Relaxed structures from a DFT study of CH3CHO adsorbed on Cu(111)

They can include metastable forms and reference structures, such as a clean host or a free molecule. Learned potentials proposed many of the starting structures, and made any amorphous part.

A slab (C2Cu64H4O), relaxed in rev-vdW-DF2 with the first 32 atoms held:
71
Lattice="10.2041 0 0 -5.102 8.837 0 0 0 25" pbc="T T F"
Cu 1.276 0.736 6
Cu 3.826 0.736 6
Cu 6.378 0.736 6
Cu 8.929 0.736 6
Cu 0 2.946 6
Cu 2.551 2.946 6
Cu 5.102 2.946 6
Cu 7.653 2.946 6
Cu -1.276 5.155 6
Cu 1.275 5.155 6
Cu 3.826 5.155 6
Cu 6.378 5.155 6
Cu -2.551 7.364 6
Cu 0 7.364 6
Cu 2.551 7.364 6
Cu 5.102 7.364 6
Cu 0 0 8.083
Cu 2.551 0 8.083
Cu 5.102 0 8.083
Cu 7.653 0 8.083
Cu -1.276 2.209 8.083
Cu 1.275 2.209 8.083
Cu 3.826 2.209 8.083
Cu 6.378 2.209 8.083
Cu -2.551 4.418 8.083
Cu 0 4.418 8.083
Cu 2.551 4.418 8.083
Cu 5.102 4.418 8.083
Cu -3.827 6.628 8.083
Cu -1.276 6.628 8.083
Cu 1.276 6.628 8.083
Cu 3.826 6.628 8.083
Cu -0.033 1.493 10.148
Cu 2.517 1.49 10.142
Cu 7.621 1.491 10.146
Cu -1.308 3.703 10.143
Cu 1.24 3.704 10.138
Cu -2.582 5.91 10.145
Cu -0.033 5.911 10.148
Cu 2.514 5.911 10.138
Cu 5.07 5.912 10.143
Cu -1.307 8.118 10.145
Cu 1.242 8.118 10.143
Cu 3.793 8.119 10.148
Cu 5.069 1.507 10.175
Cu 3.807 3.693 10.17
Cu 6.332 3.694 10.175
Cu -3.86 8.12 10.15
Cu 3.774 0.746 12.193
Cu 6.351 0.741 12.194
Cu 1.232 0.759 12.213
Cu 8.893 0.757 12.21
Cu -0.039 2.97 12.212
Cu 2.487 2.966 12.181
Cu 7.636 2.966 12.194
Cu -1.313 5.179 12.209
Cu 1.236 5.178 12.208
Cu 3.777 5.2 12.181
Cu 6.343 5.196 12.193
Cu -2.591 7.387 12.213
Cu -0.039 7.385 12.209
Cu 2.511 7.386 12.212
Cu 5.061 7.391 12.213
Cu 5.064 2.968 12.318
O 5.097 2.951 14.505
H 3.332 3.913 14.763
C 4.225 3.426 15.224
C 4.286 3.392 16.709
H 3.391 2.874 17.092
H 5.197 2.897 17.063
H 4.23 4.424 17.095

A slab (C2Cu64H4O), relaxed in rev-vdW-DF2 with the first 32 atoms held:
71
Lattice="10.2041 0 0 -5.102 8.837 0 0 0 25" pbc="T T F"
Cu 1.276 0.736 6
Cu 3.826 0.736 6
Cu 6.378 0.736 6
Cu 8.929 0.736 6
Cu 0 2.946 6
Cu 2.551 2.946 6
Cu 5.102 2.946 6
Cu 7.653 2.946 6
Cu -1.276 5.155 6
Cu 1.275 5.155 6
Cu 3.826 5.155 6
Cu 6.378 5.155 6
Cu -2.551 7.364 6
Cu 0 7.364 6
Cu 2.551 7.364 6
Cu 5.102 7.364 6
Cu 0 0 8.083
Cu 2.551 0 8.083
Cu 5.102 0 8.083
Cu 7.653 0 8.083
Cu -1.276 2.209 8.083
Cu 1.275 2.209 8.083
Cu 3.826 2.209 8.083
Cu 6.378 2.209 8.083
Cu -2.551 4.418 8.083
Cu 0 4.418 8.083
Cu 2.551 4.418 8.083
Cu 5.102 4.418 8.083
Cu -3.827 6.628 8.083
Cu -1.276 6.628 8.083
Cu 1.276 6.628 8.083
Cu 3.826 6.628 8.083
Cu 5.07 1.493 10.143
Cu 7.619 1.494 10.141
Cu -1.314 3.702 10.137
Cu 1.244 3.703 10.14
Cu 3.797 3.701 10.143
Cu 6.344 3.701 10.147
Cu -2.586 5.909 10.143
Cu -0.034 5.91 10.148
Cu 5.07 5.909 10.145
Cu -1.308 8.119 10.146
Cu 1.243 8.12 10.148
Cu 3.793 8.119 10.145
Cu -0.02 1.484 10.17
Cu 2.505 1.484 10.173
Cu 2.518 5.911 10.15
Cu -3.861 8.134 10.175
Cu 3.807 0.757 12.195
Cu 6.339 0.761 12.212
Cu 8.869 0.758 12.188
Cu -0.051 2.995 12.176
Cu 2.516 2.986 12.188
Cu 5.064 2.969 12.209
Cu 7.613 2.969 12.208
Cu -1.317 5.178 12.212
Cu 1.235 5.181 12.214
Cu 3.786 5.176 12.213
Cu 6.338 5.175 12.209
Cu -2.578 7.369 12.194
Cu -0.035 7.385 12.21
Cu 2.507 7.386 12.213
Cu 5.049 7.371 12.194
Cu 1.237 0.758 12.317
O 1.236 0.726 14.505
H 0.193 2.445 14.755
C 0.709 1.57 15.22
C 0.713 1.499 16.705
H 1.236 0.606 17.064
H -0.329 1.51 17.067
H 1.185 2.411 17.106

A slab (C2Cu64H4O), relaxed in rev-vdW-DF2 with the first 32 atoms held:
71
Lattice="10.2041 0 0 -5.102 8.837 0 0 0 25" pbc="T T F"
Cu 1.276 0.736 6
Cu 3.826 0.736 6
Cu 6.378 0.736 6
Cu 8.929 0.736 6
Cu 0 2.946 6
Cu 2.551 2.946 6
Cu 5.102 2.946 6
Cu 7.653 2.946 6
Cu -1.276 5.155 6
Cu 1.275 5.155 6
Cu 3.826 5.155 6
Cu 6.378 5.155 6
Cu -2.551 7.364 6
Cu 0 7.364 6
Cu 2.551 7.364 6
Cu 5.102 7.364 6
Cu 0 0 8.083
Cu 2.551 0 8.083
Cu 5.102 0 8.083
Cu 7.653 0 8.083
Cu -1.276 2.209 8.083
Cu 1.275 2.209 8.083
Cu 3.826 2.209 8.083
Cu 6.378 2.209 8.083
Cu -2.551 4.418 8.083
Cu 0 4.418 8.083
Cu 2.551 4.418 8.083
Cu 5.102 4.418 8.083
Cu -3.827 6.628 8.083
Cu -1.276 6.628 8.083
Cu 1.276 6.628 8.083
Cu 3.826 6.628 8.083
Cu -0.031 1.492 10.141
Cu 2.518 1.492 10.149
Cu 5.067 1.493 10.143
Cu 1.243 3.703 10.143
Cu 3.792 3.703 10.143
Cu -2.584 5.911 10.147
Cu -0.031 5.91 10.144
Cu 2.517 5.91 10.147
Cu 5.066 5.91 10.143
Cu -3.861 8.119 10.148
Cu 1.243 8.115 10.14
Cu 3.792 8.116 10.138
Cu 7.619 1.508 10.169
Cu -1.322 3.695 10.174
Cu 6.357 3.694 10.175
Cu -1.309 8.12 10.15
Cu 6.325 0.741 12.18
Cu 8.903 0.739 12.18
Cu 1.238 0.758 12.212
Cu 3.783 0.759 12.213
Cu -0.021 2.965 12.194
Cu 2.51 2.97 12.212
Cu 5.041 2.964 12.194
Cu -1.307 5.197 12.194
Cu 1.238 5.178 12.209
Cu 3.783 5.179 12.207
Cu 6.328 5.199 12.194
Cu -2.592 7.392 12.212
Cu -0.039 7.388 12.213
Cu 2.511 7.387 12.21
Cu 5.06 7.387 12.212
Cu 7.613 2.969 12.317
O 7.601 3.008 14.5
H 7.737 1.004 14.765
C 7.661 2.019 15.223
C 7.635 2.093 16.708
H 6.785 1.497 17.081
H 8.544 1.613 17.107
H 7.56 3.128 17.058

A slab (C2Cu64H4O), relaxed in rev-vdW-DF2 with the first 32 atoms held:
71
Lattice="10.2041 0 0 -5.102 8.837 0 0 0 25" pbc="T T F"
Cu 1.276 0.736 6
Cu 3.826 0.736 6
Cu 6.378 0.736 6
Cu 8.929 0.736 6
Cu 0 2.946 6
Cu 2.551 2.946 6
Cu 5.102 2.946 6
Cu 7.653 2.946 6
Cu -1.276 5.155 6
Cu 1.275 5.155 6
Cu 3.826 5.155 6
Cu 6.378 5.155 6
Cu -2.551 7.364 6
Cu 0 7.364 6
Cu 2.551 7.364 6
Cu 5.102 7.364 6
Cu 0 0 8.083
Cu 2.551 0 8.083
Cu 5.102 0 8.083
Cu 7.653 0 8.083
Cu -1.276 2.209 8.083
Cu 1.275 2.209 8.083
Cu 3.826 2.209 8.083
Cu 6.378 2.209 8.083
Cu -2.551 4.418 8.083
Cu 0 4.418 8.083
Cu 2.551 4.418 8.083
Cu 5.102 4.418 8.083
Cu -3.827 6.628 8.083
Cu -1.276 6.628 8.083
Cu 1.276 6.628 8.083
Cu 3.826 6.628 8.083
Cu -0.032 1.494 10.141
Cu 2.517 1.494 10.138
Cu -1.307 3.702 10.144
Cu 1.24 3.703 10.144
Cu 3.791 3.701 10.138
Cu 6.346 3.703 10.141
Cu -0.032 5.908 10.144
Cu 2.517 5.909 10.142
Cu 5.069 5.91 10.148
Cu -3.859 8.12 10.147
Cu -1.309 8.117 10.141
Cu 3.794 8.12 10.145
Cu 5.084 1.484 10.171
Cu 7.605 1.485 10.178
Cu -2.585 5.911 10.151
Cu 1.241 8.136 10.178
Cu 1.238 0.761 12.211
Cu 3.764 0.754 12.181
Cu 8.915 0.759 12.188
Cu -0.038 2.971 12.207
Cu 2.508 2.971 12.197
Cu 5.056 2.992 12.183
Cu 7.618 2.989 12.193
Cu -1.316 5.179 12.214
Cu 1.235 5.176 12.208
Cu 3.786 5.176 12.212
Cu 6.336 5.182 12.215
Cu -2.594 7.387 12.214
Cu -0.054 7.373 12.194
Cu 2.524 7.366 12.188
Cu 5.067 7.385 12.209
Cu 6.328 0.764 12.337
O 6.634 0.641 14.449
H 3.951 0.865 14.833
H 4.642 2.484 14.897
C 4.618 1.514 15.431
C 5.986 0.935 15.452
H 6.464 0.757 16.441
H 4.209 1.654 16.438

A slab (C2Cu64H4O), relaxed in rev-vdW-DF2 with the first 32 atoms held:
71
Lattice="10.2041 0 0 -5.102 8.837 0 0 0 25" pbc="T T F"
Cu 1.276 0.736 6
Cu 3.826 0.736 6
Cu 6.378 0.736 6
Cu 8.929 0.736 6
Cu 0 2.946 6
Cu 2.551 2.946 6
Cu 5.102 2.946 6
Cu 7.653 2.946 6
Cu -1.276 5.155 6
Cu 1.275 5.155 6
Cu 3.826 5.155 6
Cu 6.378 5.155 6
Cu -2.551 7.364 6
Cu 0 7.364 6
Cu 2.551 7.364 6
Cu 5.102 7.364 6
Cu 0 0 8.083
Cu 2.551 0 8.083
Cu 5.102 0 8.083
Cu 7.653 0 8.083
Cu -1.276 2.209 8.083
Cu 1.275 2.209 8.083
Cu 3.826 2.209 8.083
Cu 6.378 2.209 8.083
Cu -2.551 4.418 8.083
Cu 0 4.418 8.083
Cu 2.551 4.418 8.083
Cu 5.102 4.418 8.083
Cu -3.827 6.628 8.083
Cu -1.276 6.628 8.083
Cu 1.276 6.628 8.083
Cu 3.826 6.628 8.083
Cu -0.034 1.494 10.148
Cu 2.517 1.493 10.147
Cu 7.621 1.49 10.142
Cu -1.308 3.703 10.14
Cu 1.241 3.704 10.142
Cu -2.581 5.911 10.14
Cu -0.032 5.911 10.145
Cu 2.515 5.91 10.141
Cu 5.067 5.913 10.141
Cu -3.861 8.12 10.149
Cu -1.307 8.118 10.143
Cu 1.241 8.119 10.143
Cu 3.792 8.12 10.148
Cu 5.067 1.508 10.178
Cu 3.807 3.693 10.178
Cu 6.329 3.692 10.172
Cu 3.771 0.74 12.188
Cu 6.353 0.743 12.192
Cu 1.229 0.759 12.212
Cu 8.892 0.758 12.211
Cu -0.042 2.971 12.212
Cu 2.487 2.969 12.192
Cu 7.635 2.966 12.188
Cu -1.313 5.178 12.205
Cu 1.233 5.18 12.208
Cu 3.777 5.199 12.193
Cu 6.343 5.197 12.177
Cu -2.592 7.386 12.21
Cu -0.04 7.385 12.208
Cu 2.51 7.387 12.212
Cu 5.059 7.392 12.211
Cu 5.069 2.98 12.338
O 4.922 2.693 14.457
H 5.651 5.259 14.766
H 7.126 4.323 15.01
C 6.129 4.527 15.444
C 5.347 3.264 15.459
H 5.141 2.791 16.445
H 6.252 4.952 16.448
